Relaxed crystal structures

WSi2N4 (P63/mmc), relaxed in HSE06:
{"group": "P6_3/mmc", "cell": {"a": 2.89, "c": 21.152}, "sites": [["W", "2b", 0, 0, 0.25], ["N", "4f", "1/3", "2/3", 0.1913], ["Si", "4f", "1/3", "2/3", 0.1093], ["N", "4f", "1/3", "2/3", 0.586]]}

MgWN2 (P63/mmc), relaxed in HSE06:
{"group": "P6_3/mmc", "cell": {"a": 2.898, "c": 10.54}, "sites": [["Mg", "2a", 0, 0, 0], ["W", "2d", "1/3", "2/3", 0.75], ["N", "4f", "1/3", "2/3", 0.1278]]}

AlTaN2 (P63/mmc), relaxed in HSE06:
{"group": "P6_3/mmc", "cell": {"a": 2.904, "c": 10.227}, "sites": [["Al", "2a", 0, 0, 0], ["Ta", "2d", "1/3", "2/3", 0.75], ["N", "4f", "1/3", "2/3", 0.1104]]}

MgMoN2 (P63/mmc), relaxed in HSE06:
{"group": "P6_3/mmc", "cell": {"a": 2.891, "c": 10.493}, "sites": [["Mg", "2a", 0, 0, 0], ["Mo", "2d", "1/3", "2/3", 0.75], ["N", "4f", "1/3", "2/3", 0.1284]]}

BeWN2 (P63mc), relaxed in HSE06:
{"group": "P6_3mc", "cell": {"a": 2.839, "c": 10.039}, "sites": [["W", "2a", 0, 0, 0], ["N", "2b", "1/3", "2/3", 0.1226], ["Be", "2b", "1/3", "2/3", 0.2829], ["N", "2b", "1/3", "2/3", 0.8615]]}

LiReN2 (P63/mmc), relaxed in HSE06:
{"group": "P6_3/mmc", "cell": {"a": 2.792, "c": 10.708}, "sites": [["Li", "2a", 0, 0, 0], ["Re", "2d", "1/3", "2/3", 0.75], ["N", "4f", "1/3", "2/3", 0.1335]]}

MgWN2 (P21/m), relaxed in HSE06:
{"group": "P2_1/m", "cell": {"a": 5.144, "b": 2.961, "c": 5.549, "beta": 110.49}, "sites": [["W", "2e", 0.2105, 0.25, -0.0027], ["Mg", "2e", 0.7387, 0.25, 0.4836], ["N", "2e", -0.0023, 0.25, 0.2634], ["N", "2e", 0.5128, 0.25, 0.7812]]}

MgWN2 (R3m), relaxed in HSE06:
{"group": "R3m", "cell": {"a": 2.893, "c": 16.033}, "sites": [["W", "3a", 0, 0, 0], ["Mg", "3a", 0, 0, 0.8294], ["N", "3a", 0, 0, 0.414], ["N", "3a", 0, 0, 0.2524]]}
